Relaxed surfaces of MoTi9N10 (P4/m)

Miller indices refer to the conventional cell with roughly a = 6.7 Å, c = 4.2 Å. A slab's termination, or an adsorbate's site, needn't be the most stable one. Unless it was free, the lattice is the bulk crystal's, which may come from another functional.

A (001) slab (2 Mo, 20 N and 18 Ti atoms), relaxed in RPBE with the first 20 atoms held:
40
Lattice="6.7726 0 0 0 6.7726 0 0 0 21.1175" pbc="T T F"
N 0 0 5.949
N 4.066 1.357 6.063
N 1.357 2.707 6.063
N 5.416 4.066 6.063
N 2.707 5.416 6.063
Ti 2.005 0.659 6.227
Ti 6.113 2.005 6.227
Ti 3.386 3.386 6.239
Ti 0.659 4.767 6.227
Ti 4.767 6.113 6.227
Mo 0 0 8.239
N 2.086 0.692 8.239
Ti 4.131 1.345 8.239
N 6.081 2.086 8.239
Ti 1.345 2.642 8.239
N 3.386 3.386 8.239
Ti 5.427 4.131 8.239
N 0.692 4.686 8.239
Ti 2.642 5.427 8.239
N 4.686 6.081 8.239
N 0 0 10.362
Ti 2.03 0.683 10.42
N 4.077 1.348 10.41
Ti 6.09 2.03 10.42
N 1.348 2.696 10.41
Ti 3.386 3.386 10.358
N 5.425 4.077 10.41
Ti 0.683 4.743 10.42
N 2.696 5.425 10.41
Ti 4.743 6.09 10.42
Mo 0 0 12.396
Ti 4.105 1.337 12.421
Ti 1.337 2.668 12.421
Ti 5.436 4.105 12.421
Ti 2.668 5.436 12.421
N 3.386 3.386 12.546
N 2.076 0.7 12.616
N 6.073 2.076 12.616
N 0.7 4.696 12.616
N 4.696 6.073 12.616

A (001) slab (2 Mo, 20 N and 18 Ti atoms), relaxed in RPBE with the first 20 atoms held:
40
Lattice="6.7726 0 0 0 6.7726 0 0 0 21.1175" pbc="T T F"
N 2.075 0.699 6.027
N 6.074 2.075 6.027
N 0.699 4.697 6.027
N 4.697 6.074 6.027
N 3.386 3.386 6.086
Mo 0 0 6.236
Ti 4.113 1.332 6.22
Ti 1.332 2.66 6.22
Ti 5.441 4.113 6.22
Ti 2.66 5.441 6.22
N 0 0 8.239
Ti 2.052 0.696 8.239
N 4.078 1.345 8.239
Ti 6.077 2.052 8.239
N 1.345 2.695 8.239
Ti 3.386 3.386 8.239
N 5.428 4.078 8.239
Ti 0.696 4.721 8.239
N 2.695 5.428 8.239
Ti 4.721 6.077 8.239
Ti 4.114 1.338 10.347
Ti 1.338 2.658 10.347
Ti 5.435 4.114 10.347
Ti 2.658 5.435 10.347
N 2.067 0.69 10.404
N 6.083 2.067 10.404
N 3.386 3.386 10.402
N 0.69 4.706 10.404
N 4.706 6.083 10.404
Mo 0 0 10.594
Ti 1.998 0.653 12.421
Ti 6.119 1.998 12.421
Ti 3.386 3.386 12.378
Ti 0.653 4.775 12.421
Ti 4.775 6.119 12.421
N 4.062 1.359 12.555
N 1.359 2.711 12.555
N 5.413 4.062 12.555
N 2.711 5.413 12.555
N 0 0 12.799

A (001) slab with CO added as an adsorbate (1 C, 2 Mo, 20 N, 1 O and 18 Ti atoms), relaxed in RPBE with the first 20 atoms held:
42
Lattice="6.7726 0 0 0 6.7726 0 0 0 21.1175" pbc="T T F"
N 0 0 5.949
N 4.066 1.357 6.063
N 1.357 2.707 6.063
N 5.416 4.066 6.063
N 2.707 5.416 6.063
Ti 2.005 0.659 6.227
Ti 6.113 2.005 6.227
Ti 3.386 3.386 6.239
Ti 0.659 4.767 6.227
Ti 4.767 6.113 6.227
Mo 0 0 8.239
N 2.086 0.692 8.239
Ti 4.131 1.345 8.239
N 6.081 2.086 8.239
Ti 1.345 2.642 8.239
N 3.386 3.386 8.239
Ti 5.427 4.131 8.239
N 0.692 4.686 8.239
Ti 2.642 5.427 8.239
N 4.686 6.081 8.239
Ti 3.387 3.387 10.342
N 0 0 10.373
Ti 2.004 0.663 10.377
N 4.074 1.352 10.409
Ti 6.11 2.004 10.377
N 1.352 2.699 10.409
N 5.421 4.074 10.409
Ti 0.663 4.769 10.377
N 2.699 5.421 10.409
Ti 4.769 6.109 10.376
Ti 4.091 1.34 12.404
Ti 1.341 2.682 12.404
Ti 5.433 4.091 12.404
Ti 2.682 5.432 12.404
N 2.107 0.708 12.537
N 6.066 2.106 12.536
N 3.387 3.387 12.528
N 0.708 4.668 12.536
N 4.669 6.066 12.535
Mo 0.002 0.001 12.654
C 0.005 0.001 14.624
O 0.008 0 15.799
